Relaxed surfaces of Ba7Bi3O2 (I4/mmm)

Miller indices refer to the conventional cell with roughly a = 5.4 Å, c = 29.9 Å. A slab's termination, or an adsorbate's site, needn't be the most stable one. Unless it was free, the lattice is the bulk crystal's, which may come from another functional.

A (001) slab (7 Ba, 3 Bi and 2 O atoms), relaxed in r2SCAN+rVV10 with the first 2 atoms held:
12
Lattice="5.3549 0 0 0 5.3549 0 0 0 27.6356" pbc="T T F"
Bi 2.677 2.677 13.116
Ba 0 0 13.716
Ba 0 0 7.533
Bi 2.677 2.677 7.989
O 0 0 10.159
Ba 2.677 0 10.457
Ba 0 2.677 10.457
Ba 2.677 2.677 16.694
Bi 0 0 17.299
O 2.677 2.677 19.344
Ba 2.677 0 19.748
Ba 0 2.677 19.748

A (110) slab (21 Ba, 9 Bi and 6 O atoms), relaxed in r2SCAN+rVV10:
36
Lattice="7.5729 0 0 -3.7865 14.5604 0 0 0 27.1594" pbc="T T F"
Ba 2.075 2.641 8.057
Ba -1.711 11.92 8.057
Ba 7.238 0 9.453
O 0.304 2.593 9.782
O 4.091 11.967 9.782
Bi 3.635 0 9.929
Bi 3.652 5.244 9.913
Bi -0.135 9.317 9.913
Ba -0.068 5.82 10.007
Ba 3.719 8.741 10.007
Ba 5.636 2.753 11.479
Ba 1.85 11.807 11.479
Ba 1.841 2.643 11.781
Ba -1.946 11.917 11.781
Ba 3.968 0 13.58
Bi 7.54 0 13.58
O 3.935 2.679 13.58
Bi -0.07 5.186 13.58
Ba 3.775 5.746 13.58
Ba -0.011 8.814 13.58
Bi 3.717 9.374 13.58
O 0.148 11.881 13.58
Ba 1.841 2.643 15.378
Ba -1.946 11.917 15.378
Ba 5.636 2.753 15.68
Ba 1.85 11.807 15.68
Bi 3.635 0 17.23
Bi 3.652 5.244 17.246
Ba -0.068 5.82 17.152
Ba 3.719 8.741 17.152
Bi -0.135 9.317 17.246
O 0.304 2.593 17.378
O 4.091 11.967 17.378
Ba 7.238 0 17.706
Ba 2.075 2.641 19.103
Ba -1.711 11.92 19.103

A (101) slab (28 Ba, 12 Bi and 8 O atoms), relaxed in r2SCAN+rVV10:
48
Lattice="10.7097 0 0 -2.6774 14.8045 0 0 0 26.3331" pbc="T T F"
Ba 7.882 2.581 8.024
Ba 7.986 14.641 7.955
Ba 3.065 2.5 8.078
O -0.286 2.055 8.463
O 5.364 3.056 8.604
Ba 5.412 5.649 9.13
Ba -0.021 5.849 9.141
Ba 2.679 11.512 9.878
Bi 0.033 9.048 10.033
Bi 5.319 9.013 10.022
Ba 8.017 11.223 10.022
Bi 5.415 14.23 10.544
Bi -0.067 14.279 10.495
Ba 5.434 2 10.904
Ba -0.015 2.172 10.917
Bi 2.656 4.537 11.19
Bi 8.073 4.576 11.266
Ba 2.696 8.018 12.191
Ba 8.01 8.096 12.32
O 2.669 11.328 12.534
O 8.032 11.109 12.62
Ba 5.3 11.12 12.715
Ba 0.036 11.108 12.758
Ba 8.038 13.817 13.139
Ba 2.672 13.855 13.194
Ba 8.087 1.747 13.618
Ba 2.641 1.76 13.575
O 5.355 1.758 13.713
O 0.008 1.54 13.799
Ba 5.377 4.771 14.013
Ba -0.019 4.85 14.143
Bi 0.022 8.33 15.143
Bi 5.315 8.291 15.067
Ba 2.693 10.695 15.416
Ba 7.953 10.867 15.43
Bi 0.067 13.393 15.838
Bi 5.294 13.442 15.789
Ba 5.371 1.644 16.311
Bi 2.644 3.819 16.3
Bi 8.069 3.855 16.311
Ba -0.002 1.355 16.455
Ba 2.699 7.018 17.192
Ba 7.975 7.218 17.203
O 8.023 9.812 17.73
O 2.964 10.812 17.87
Ba 5.505 10.287 18.309
Ba -0.388 10.368 18.255
Ba 2.723 13.031 18.378

A (103) slab (42 Ba, 18 Bi and 12 O atoms), relaxed in r2SCAN+rVV10 with the first 26 atoms held:
72
Lattice="10.7097 0 0 -2.6774 16.629 0 0 0 29.8662" pbc="T T F"
Bi 0 10.163 12.589
Bi 5.355 10.163 12.589
Ba 2.677 16.548 13.054
Ba 8.032 16.548 13.054
Ba 0 6.448 13.597
Ba 5.355 6.448 13.597
O 2.677 6.483 13.617
O 8.032 6.483 13.617
Ba 2.677 12.584 13.925
Ba 8.032 12.584 13.925
Bi 0 3.009 14.758
Bi 5.355 3.009 14.758
Ba 2.677 8.869 14.933
Ba 8.032 8.869 14.933
Bi 0 14.73 15.108
Bi 5.355 14.73 15.108
Ba 2.677 5.154 15.942
Ba 8.032 5.154 15.942
O 2.677 11.255 16.249
O 8.032 11.255 16.249
Ba 0 11.291 16.269
Ba 5.355 11.291 16.269
Ba 2.677 1.19 16.812
Ba 8.032 1.19 16.812
Bi 0 7.576 17.277
Bi 5.355 7.576 17.277
Bi -0.031 12.606 8.288
Ba 5.418 8.68 8.365
Ba -0.307 8.999 8.379
Ba 5.351 2.491 8.841
Ba 0 2.52 8.853
O 3.126 9.087 9.104
O 8.046 9.119 9.076
Ba 2.555 14.992 9.094
Ba 8.141 15.004 9.076
Ba 2.772 11.266 10.003
Ba 7.926 11.35 10.139
Bi 5.364 5.5 10.217
Bi -0.04 5.554 10.18
Bi 8.032 0.684 10.313
Bi 2.671 0.691 10.382
Ba 2.657 7.615 11.016
Ba 8.018 7.621 11.12
O 8.02 14.035 11.504
O 2.683 14.1 11.532
Ba 0.008 13.831 11.599
Ba 5.34 13.992 11.58
Ba 8.033 3.747 12.212
Ba 2.673 3.785 12.221
Ba 2.682 13.953 17.646
Ba 8.032 13.992 17.654
O 2.672 3.638 18.334
Ba 0.015 3.746 18.286
Ba 5.347 3.908 18.267
O 8.044 3.704 18.362
Ba 8.046 10.118 18.746
Ba 2.698 10.124 18.85
Bi 5.361 0.419 19.484
Bi 0 0.426 19.553
Bi -0.009 12.238 19.649
Ba 8.138 6.389 19.727
Bi 5.395 12.185 19.687
Ba 2.583 6.472 19.863
Ba 2.8 2.747 20.772
Ba 7.923 2.734 20.79
O 8.019 8.62 20.79
O 2.229 8.651 20.762
Ba 0.004 15.248 21.026
Ba 5.355 15.218 21.013
Ba 5.662 8.74 21.487
Ba -0.063 9.058 21.502
Bi 5.386 5.132 21.578

A (101) slab (14 Ba, 6 Bi and 4 O atoms), relaxed in r2SCAN+rVV10 with the first 10 atoms held:
24
Lattice="5.3549 0 0 -2.6774 14.8045 0 0 0 25.7815" pbc="T T F"
Bi 0 13.352 11.033
Ba 0 1.267 11.534
Bi 2.677 3.678 11.977
Ba 2.677 7.147 12.615
Ba 0 10.148 13.167
O 2.677 10.188 13.174
Ba 2.677 12.868 13.667
O 0 0.743 14.16
Ba 2.677 0.783 14.167
Ba 0 3.783 14.719
Ba 0 10.905 7.796
O 2.677 11.441 8.113
Ba 2.677 13.841 8.218
Ba 2.677 1.905 8.604
O 0 2.028 9.107
Ba 0 4.67 9.691
Bi 0 8.168 10.246
Ba 2.677 10.511 10.459
Bi 0 7.353 15.556
Ba 2.677 9.958 15.963
Bi 0 12.468 16.075
Ba 0 0.288 16.948
Bi 2.677 2.718 17.008
Ba 2.677 5.982 17.443

A (116) slab (56 Ba, 24 Bi and 16 O atoms), relaxed in r2SCAN+rVV10 with the first 30 atoms held:
96
Lattice="15.1459 0 0 0 18.4673 0 0 0 27.7564" pbc="T T F"
Ba 0 18.395 11.701
Ba 7.573 18.395 11.701
O 0 7.003 12.418
O 7.573 7.003 12.418
O 3.786 13.628 12.785
O 11.359 13.628 12.785
Ba 3.786 2.236 13.502
Ba 11.359 2.236 13.502
Bi 0 2.709 13.871
Bi 7.573 2.709 13.871
Ba 1.893 5.806 13.886
Ba 5.68 5.806 13.886
Ba 9.466 5.806 13.886
Ba 13.253 5.806 13.886
Ba 0 9.151 14.094
Bi 3.786 9.151 14.094
Ba 7.573 9.151 14.094
Bi 11.359 9.151 14.094
Ba 1.893 12.496 14.303
Ba 5.68 12.496 14.303
Ba 9.466 12.496 14.303
Ba 13.253 12.496 14.303
Bi 0 15.593 14.317
Bi 7.573 15.593 14.317
Ba 3.786 16.066 14.686
Ba 11.359 16.066 14.686
O 3.786 4.674 15.403
O 11.359 4.674 15.403
O 0 11.299 15.77
O 7.573 11.299 15.77
Ba 11.699 9.911 7.348
Ba 3.452 9.915 7.354
Bi 0.003 9.002 7.643
Ba 5.758 16.754 7.91
Ba 0.003 12.411 8.061
Ba 9.372 16.725 8.077
Ba 7.561 13.112 8.154
Bi 3.697 13.634 8.241
Bi 11.453 13.626 8.248
Ba 1.79 16.912 8.288
Ba 13.379 16.888 8.342
Bi 7.594 1.338 8.478
Bi 15.112 1.504 8.478
Ba 3.824 2.105 8.903
Ba 11.34 2.155 8.92
O 7.57 15.436 9.383
O 3.79 9.332 9.63
O 11.356 9.327 9.623
O 0 16.199 9.975
Ba 7.571 4.236 10.527
Ba 0.007 4.288 10.543
Ba 1.805 8.113 10.615
Ba 9.436 8.061 10.643
Ba 13.341 8.104 10.609
Ba 5.702 8.059 10.653
Bi 3.782 4.939 10.91
Bi 11.362 4.965 10.898
Ba 3.792 11.406 11.074
Ba 11.363 11.393 11.067
Ba 5.663 14.758 11.245
Bi 3.836 17.818 11.239
Bi 11.294 17.804 11.191
Bi 7.576 11.433 11.271
Ba 9.477 14.718 11.279
Ba 1.86 14.774 11.297
Ba 13.29 14.759 11.31
Bi -0.001 11.534 11.403
Ba 15.051 0.063 16.276
Ba 7.594 0.026 16.454
Bi 11.376 0.471 16.656
Bi 3.733 0.451 16.942
Ba 5.673 3.544 16.914
Ba 1.866 3.589 16.884
Bi 15.142 6.854 16.946
Ba 9.434 3.448 17.039
Bi 7.576 6.857 16.951
Ba 13.301 3.418 17.106
Ba 11.409 6.878 17.245
Bi 3.783 13.37 17.261
Bi 11.38 13.469 17.315
Ba 3.758 6.854 17.416
Ba 5.721 10.212 17.533
Ba 7.633 13.984 17.453
Ba 9.42 10.213 17.57
Ba 1.808 10.278 17.577
Ba 13.332 10.32 17.607
Ba 0.016 14.23 17.6
O 0.128 2.047 17.93
O 7.485 2.149 17.969
O 3.763 9.075 18.096
O 11.388 9.096 18.058
Ba 10.998 16.542 19.134
Ba 4.187 16.207 19.168
Bi 7.58 16.646 19.595
Ba 1.284 1.105 19.73
Ba 6.694 1.436 20.056

A (103) slab (21 Ba, 9 Bi and 6 O atoms), relaxed in r2SCAN+rVV10 with the first 12 atoms held:
36
Lattice="5.3549 0 0 -2.6774 16.629 0 0 0 29.4012" pbc="T T F"
Bi 0 10.163 12.589
Ba 2.677 16.548 13.054
Ba 0 6.448 13.597
O 2.677 6.483 13.617
Ba 2.677 12.584 13.925
Bi 0 3.009 14.758
Ba 2.677 8.869 14.933
Bi 0 14.73 15.108
Ba 2.677 5.154 15.942
O 2.677 11.255 16.249
Ba 0 11.291 16.269
Ba 2.677 1.19 16.812
Bi 0 12.699 8.303
Ba 0 9.096 8.421
Ba 0 2.503 8.91
Ba 2.677 14.944 9.016
O 2.677 9.148 9.082
Ba 2.677 11.345 10.13
Bi 0 5.528 10.211
Bi 2.677 0.752 10.364
Ba 2.677 7.625 10.996
Ba 0 13.957 11.56
O 2.677 14.137 11.646
Ba 2.677 3.815 12.213
Bi 0 7.57 17.329
Ba 2.677 14.008 17.644
Ba 0 3.837 18.263
O 2.677 3.672 18.403
Ba 2.677 10.147 18.764
Bi 0 0.455 19.538
Bi 0 12.215 19.672
Ba 2.677 6.439 19.796
Ba 2.677 2.65 20.732
O 2.677 8.632 20.77
Ba 0 15.215 21.075
Ba 0 8.948 21.333

A (107) slab (56 Ba, 24 Bi and 16 O atoms), relaxed in r2SCAN+rVV10 with the first 38 atoms held:
96
Lattice="10.7097 0 0 -2.6774 23.7333 0 0 0 28.9409" pbc="T T F"
Ba 0 13.579 12.286
O 2.677 13.604 12.319
Ba 5.355 13.579 12.286
O 8.032 13.604 12.319
Ba 0 3.568 12.493
Ba 5.355 3.568 12.493
Bi 0 17.39 12.828
Bi 5.355 17.39 12.828
Ba 2.677 7.479 13.163
Ba 8.032 7.479 13.163
O 2.677 21.176 13.337
O 8.032 21.176 13.337
Ba 0 21.201 13.369
Ba 5.355 21.201 13.369
Bi 2.677 1.086 13.662
Bi 8.032 1.086 13.662
Ba 2.677 11.465 13.929
Ba 8.032 11.465 13.929
Ba 2.677 15.276 14.47
Ba 8.032 15.276 14.47
Ba 2.677 19.087 15.012
Ba 8.032 19.087 15.012
Bi 0 5.733 15.279
Bi 5.355 5.733 15.279
Ba 0 9.35 15.572
O 2.677 9.376 15.604
Ba 5.355 9.35 15.572
O 8.032 9.376 15.604
Ba 2.677 23.073 15.778
Ba 8.032 23.073 15.778
Bi 0 13.162 16.113
Bi 5.355 13.162 16.113
Ba 2.677 3.25 16.448
Ba 8.032 3.25 16.448
O 2.677 16.948 16.622
O 8.032 16.948 16.622
Ba 0 16.973 16.654
Ba 5.355 16.973 16.654
Ba 8.04 23.148 7.889
Ba -0.001 3.489 8.19
Ba 5.354 3.499 8.335
Ba 0.03 17.763 8.463
Ba 5.529 17.768 8.487
Bi 0.016 14.036 8.842
Bi 5.378 14.065 8.843
O 2.411 17.834 9.187
O 7.902 17.807 9.161
Ba -0.021 7.517 9.546
O -0.002 1.432 9.607
Ba 5.381 7.504 9.586
Ba 8.034 11.854 9.716
Bi -0.082 21.628 9.733
Bi 5.45 21.606 9.723
Ba 2.69 11.895 9.752
Ba 2.739 1.478 10.028
Ba 7.969 1.466 10.027
O 5.353 1.953 10.223
Bi 2.644 5.194 10.286
Bi 8.069 5.171 10.305
Ba 2.693 15.704 10.432
Ba 8.07 15.647 10.451
Ba 2.674 19.551 10.837
Ba 8.055 19.444 10.991
Ba 2.682 23.235 11.599
Ba 8.028 23.259 11.767
Bi 0.005 9.918 11.966
Bi 5.353 9.926 11.97
Bi -0.005 20.633 16.975
Bi 5.357 20.626 16.971
Ba 2.682 7.293 17.174
Ba 8.028 7.317 17.342
Ba 2.655 11.108 17.95
Ba 8.036 11 18.104
Ba 8.017 14.848 18.509
Ba 2.64 14.905 18.49
Bi 5.319 1.648 18.635
Bi 0.033 1.625 18.655
O 8.034 4.865 18.718
Ba -0.062 5.341 18.912
Ba 5.419 5.352 18.914
Bi 0.082 8.924 19.208
Bi 5.26 8.946 19.217
Ba 2.675 18.698 19.225
Ba 8.02 18.657 19.189
O 2.679 5.387 19.334
Ba 0.021 23.035 19.395
Ba 5.329 23.048 19.355
O 2.808 12.745 19.78
O 8.298 12.718 19.754
Bi -0.016 16.515 20.099
Bi 5.332 16.486 20.098
Ba -0.03 12.788 20.478
Ba 5.18 12.784 20.453
Ba 8.033 3.32 20.606
Ba 2.678 3.33 20.751
Ba 2.67 7.404 21.052

A (301) slab (42 Ba, 18 Bi and 12 O atoms), relaxed in r2SCAN+rVV10 with the first 27 atoms held:
72
Lattice="5.3549 0 0 -2.6774 43.7631 0 0 0 26.303" pbc="T T F"
Ba 2.677 37.63 11.277
Ba 0 40.675 11.463
O 2.677 40.716 11.466
Ba 2.677 43.436 11.632
O 0 2.392 11.799
Ba 2.677 2.433 11.802
Ba 0 5.478 11.988
Bi 0 8.999 12.204
Ba 2.677 11.445 12.354
Bi 0 14.205 12.523
Ba 2.677 16.966 12.692
Bi 0 19.412 12.842
Ba 0 22.933 13.058
O 0 26.019 13.247
Ba 2.677 25.978 13.245
Ba 0 28.739 13.414
O 0 31.458 13.581
Ba 2.677 31.499 13.583
Ba 0 34.544 13.77
Bi 0 38.065 13.986
Ba 2.677 40.511 14.136
Bi 0 43.272 14.305
Ba 0 2.269 14.474
Bi 2.677 4.715 14.624
Ba 2.677 8.236 14.84
Ba 0 11.281 15.026
O 2.677 11.322 15.029
Ba 0 28.909 7.6
Ba 2.677 25.904 7.79
O 0 26.487 8.004
Ba 2.677 31.697 7.955
O 0 31.556 8.286
Ba 2.677 40.832 8.646
Ba 0 34.99 8.703
Bi 0 38.355 8.935
Ba 0 2.597 8.979
Bi 0 43.578 9.251
Ba 0 11.683 9.399
Bi 2.677 5.007 9.562
Ba 0 17.219 9.687
Ba 2.677 8.327 9.791
O 2.677 11.909 9.85
Ba 2.677 14.423 9.762
O 2.677 17.271 10.212
Ba 2.677 20.14 10.504
Ba 0 26.034 10.469
Bi 2.677 28.806 10.548
Bi 2.677 23.626 10.598
Ba 0 31.472 10.777
Bi 2.677 34.004 10.818
Ba 2.677 14.006 15.264
Ba 0 16.716 15.419
O 2.677 16.78 15.552
Ba 2.677 19.631 15.621
Bi 2.677 28.624 15.809
Bi 2.677 23.435 15.918
Ba 0 26.09 16.026
Bi 2.677 33.849 16.074
Ba 2.677 37.302 16.292
Ba 0 31.423 16.378
O 2.677 40.216 16.665
O 0 1.821 16.982
Ba 0 5.363 17.026
Ba 0 40.265 17.12
Ba 2.677 43.047 17.078
Bi 0 8.693 17.267
Ba 2.677 2.019 17.416
Bi 0 13.843 17.632
Ba 2.677 11.057 17.88
Ba 0 22.287 17.942
Bi 0 18.996 18.006
Ba 2.677 16.546 18.277

A (219) slab (42 Ba, 18 Bi and 12 O atoms), relaxed in r2SCAN+rVV10 with the first 26 atoms held:
72
Lattice="11.9738 0 0 -3.5922 18.1146 0 0 0 27.0699" pbc="T T F"
Ba 9.579 5.613 11.47
Bi -1.197 9.26 11.75
Ba 0 12.908 12.029
Ba 0 2.448 12.323
Ba 1.197 6.325 12.433
O 7.184 6.358 12.408
Bi 1.197 16.303 12.496
Ba 2.395 9.973 12.712
Bi 3.592 3.643 12.928
O -2.395 13.587 13.016
Ba 3.592 13.62 12.992
Ba 4.79 17.497 13.102
Ba 4.79 7.037 13.395
Bi 5.987 10.685 13.675
Ba 7.184 14.333 13.954
Ba 7.184 3.873 14.247
O 2.395 7.782 14.333
Ba 8.382 7.75 14.358
Bi 8.382 17.727 14.421
Ba 9.579 11.397 14.637
Bi 10.776 5.067 14.853
Ba -1.197 15.045 14.917
O 4.79 15.012 14.941
Ba 3.592 0.807 15.027
Ba 0 8.462 15.32
Bi 1.197 12.11 15.6
Ba 8.746 10.406 7.537
Bi 8.746 6.792 8.045
Ba 10.563 3.723 8.517
Bi -1.085 13.428 8.708
Ba 6.24 17.793 8.906
Ba -0.014 7.361 8.985
Ba 1.309 10.991 8.963
Bi 0.966 1.052 9.191
O 4.615 3.355 9.233
Ba 2.47 4.247 9.168
O 7.246 10.729 9.328
Ba 2.26 14.661 9.386
Ba 4.896 11.495 9.744
Ba 6.132 4.989 10.009
Bi 3.481 7.964 9.973
O -0.083 5.177 10.206
Ba 4.689 1.284 10.375
Bi 5.868 14.916 10.641
Ba 7.155 8.543 10.663
O 2.366 12.254 10.927
Ba 8.438 12.327 10.93
Bi 8.432 2.238 10.965
Ba -2.283 16.18 11.015
Ba 2.461 15.763 15.751
Ba 2.302 5.172 16.286
Ba 3.559 9.047 16.342
Bi 7.166 1.001 16.393
O 9.617 9.112 16.455
Bi 6.103 6.465 16.717
Ba 4.78 12.766 16.776
Ba 10.954 1.991 16.991
O 0.21 16.16 17.189
Ba 5.93 16.435 17.193
Bi 8.524 13.418 17.414
Ba 7.114 9.852 17.614
Ba 9.709 6.691 17.952
O 4.71 10.602 18.064
O 7.409 18.002 18.119
Bi 2.66 2.188 18.159
Ba -2.44 17.087 18.285
Ba -1.211 10.38 18.427
Ba 0.151 14.008 18.435
Ba 5.774 3.599 18.457
Bi 1.119 7.824 18.594
Ba 1.368 17.723 18.779
Ba 3.25 10.374 19.927

A (2 1 13) slab (49 Ba, 21 Bi and 14 O atoms), relaxed in r2SCAN+rVV10 with the first 31 atoms held:
84
Lattice="11.9738 0 0 -1.1974 21.3144 0 0 0 26.9712" pbc="T T F"
Ba 4.79 19.713 11.552
Bi 10.776 11.368 11.71
Ba 4.79 3.023 11.867
Ba 9.579 7.73 12.093
Ba 3.592 15.881 12.144
Bi 8.382 4.307 12.247
O 9.579 15.853 12.174
Ba 2.395 12.242 12.528
Bi 8.382 20.178 12.808
Ba 1.197 8.604 12.911
O 7.184 8.632 12.881
Ba 7.184 16.755 12.962
Ba 1.197 0.148 13.188
Bi 5.987 13.117 13.345
Ba 0 4.771 13.503
Ba 4.79 9.479 13.729
O 4.79 17.602 13.809
Ba 10.776 17.629 13.78
Bi 3.592 6.056 13.883
Ba 9.579 13.991 14.163
Bi 4.79 0.613 14.444
O 2.395 10.381 14.517
Ba 8.382 10.353 14.547
Ba 2.395 18.504 14.598
Ba 8.382 1.897 14.824
Bi 1.197 14.866 14.981
Ba 7.184 6.52 15.139
Ba 0 11.227 15.365
O 0 19.35 15.445
Ba 5.987 19.378 15.415
Bi 10.776 7.804 15.519
Ba 8.891 11.564 7.491
Bi 10.884 14.927 8.016
Ba 3.548 3.61 8.138
Ba 7.203 4.308 8.408
Ba 2.35 16.18 8.503
Bi 8.562 7.924 8.621
Ba 1.286 12.466 8.583
O 9.29 3.356 8.678
Bi 5.718 0.995 9.04
Ba 1.356 21.107 9.045
O 7.27 12.257 9.066
Ba -0.034 8.717 9.202
Ba 10.845 5.025 9.306
Ba 4.91 13.17 9.372
Bi 5.907 16.672 9.653
O 4.685 4.895 9.819
Ba 9.473 17.698 9.916
Ba 9.306 1.483 10.153
Bi 3.46 9.729 10.227
O 2.372 14.132 10.372
Ba 8.393 14.09 10.406
Ba 2.48 6.131 10.529
Bi 1.205 2.621 10.624
Ba 7.091 10.37 10.76
Ba 6.023 6.801 11.026
Bi 1.13 18.399 11.142
O 0.047 7.041 11.153
Ba -0.015 14.877 11.334
Ba 4.805 15.741 15.884
Bi -0.082 2.265 16.065
Ba 9.602 20.162 16.144
Ba 3.566 12.064 16.287
O 9.597 12.099 16.319
Ba 3.914 3.446 16.537
Bi 8.497 16.517 16.49
Ba 2.524 8.436 16.796
Bi 6.073 9.528 17.066
Ba 7.06 13.012 17.339
Ba 1.11 21.258 17.38
Ba 0.146 17.547 17.526
Bi 7.487 3.765 17.648
Ba 10.603 5.08 17.649
O 4.693 13.917 17.628
O 7.339 20.633 17.557
O 3.846 1.589 18.038
Ba 10.724 13.733 18.11
Bi 3.626 18.273 18.12
Ba 9.613 10.01 18.209
Ba 5.92 0.611 18.407
Bi 1.087 11.236 18.68
Ba 9.699 1.152 18.801
Ba 7.184 18.566 19.017
Ba 3.074 14.511 19.248

A (314) slab (49 Ba, 21 Bi and 14 O atoms), relaxed in r2SCAN+rVV10 with the first 32 atoms held:
84
Lattice="15.0447 0 0 1.906 16.826 0 0 0 26.9306" pbc="T T F"
Ba 4.676 7.991 11.484
Ba 1.247 5.823 11.618
Ba 2.2 14.236 11.618
Ba 13.139 3.624 11.816
Bi 14.092 12.037 11.816
Ba 9.986 1.425 12.014
Ba 10.939 9.838 12.014
Ba 8.463 16.083 12.148
Bi 8.09 7.605 12.284
O 0.731 3.326 12.433
O 11.455 15.744 12.848
Bi 4.095 11.465 12.998
Ba 3.723 2.987 13.134
Ba 0.294 0.819 13.267
Ba 1.247 9.232 13.267
Bi 13.139 7.033 13.465
Ba 14.092 15.446 13.465
Ba 9.986 4.834 13.663
Ba 10.939 13.247 13.663
Ba 7.51 11.079 13.797
Bi 7.137 2.6 13.933
O 16.729 15.147 14.083
O 10.502 10.74 14.497
Bi 3.143 6.461 14.647
Ba 4.676 14.808 14.783
Ba 15.339 4.227 14.917
Ba 16.292 12.64 14.917
Bi 12.186 2.028 15.115
Ba 13.139 10.441 15.115
Ba 9.986 8.242 15.313
Ba 10.939 16.655 15.313
Ba 6.557 6.074 15.446
Ba 3.02 15.501 8.119
Ba 2.396 7.204 8.251
Bi 5.02 9.589 8.328
Ba 11.526 11.214 8.262
O 12.563 13.342 8.337
Ba 14.84 13.403 8.35
Ba 4.852 1.404 8.538
Ba 11.163 2.795 8.653
Bi 14.082 5.244 8.797
Bi 8.095 1.069 9.17
Ba 8.216 9.278 9.187
O 2.846 13.445 9.29
O 11.432 8.997 9.687
Ba 1.099 2.533 9.818
Ba 2.265 10.852 9.781
Ba 5.517 12.851 9.843
Bi 4.061 4.57 9.896
Ba 14.037 8.648 9.989
Ba 11.683 14.88 10.006
Ba 11.022 6.488 10.102
Bi 13.193 0.142 10.203
Ba 7.478 4.273 10.629
O 1.692 8.298 10.661
Bi 8.983 12.515 10.683
O 10.61 3.901 11.061
Bi 5.01 16.496 11.216
Bi 8.129 14.395 15.715
O 15.667 10.164 15.87
Bi 2.25 1.551 16.248
O 9.541 5.767 16.269
Ba 3.754 9.792 16.301
Bi 13.085 13.923 16.728
Ba 15.255 7.578 16.829
Ba 12.24 5.417 16.941
Ba 16.5 16.011 16.924
Bi 7.171 9.495 17.034
Ba 5.716 1.215 17.088
Ba 8.968 3.213 17.15
Ba 10.134 11.532 17.112
O 14.845 5.068 17.244
O 8.386 0.62 17.641
Ba 3.017 4.788 17.744
Bi 3.138 12.997 17.761
Bi 12.196 8.821 18.134
Ba 15.114 11.27 18.278
Ba 6.38 12.661 18.393
Ba 11.438 0.662 18.581
O 13.714 0.723 18.594
Bi 6.213 4.476 18.602
Ba 14.751 2.852 18.669
Ba 8.837 6.861 18.68
Ba 10.119 15.39 18.811
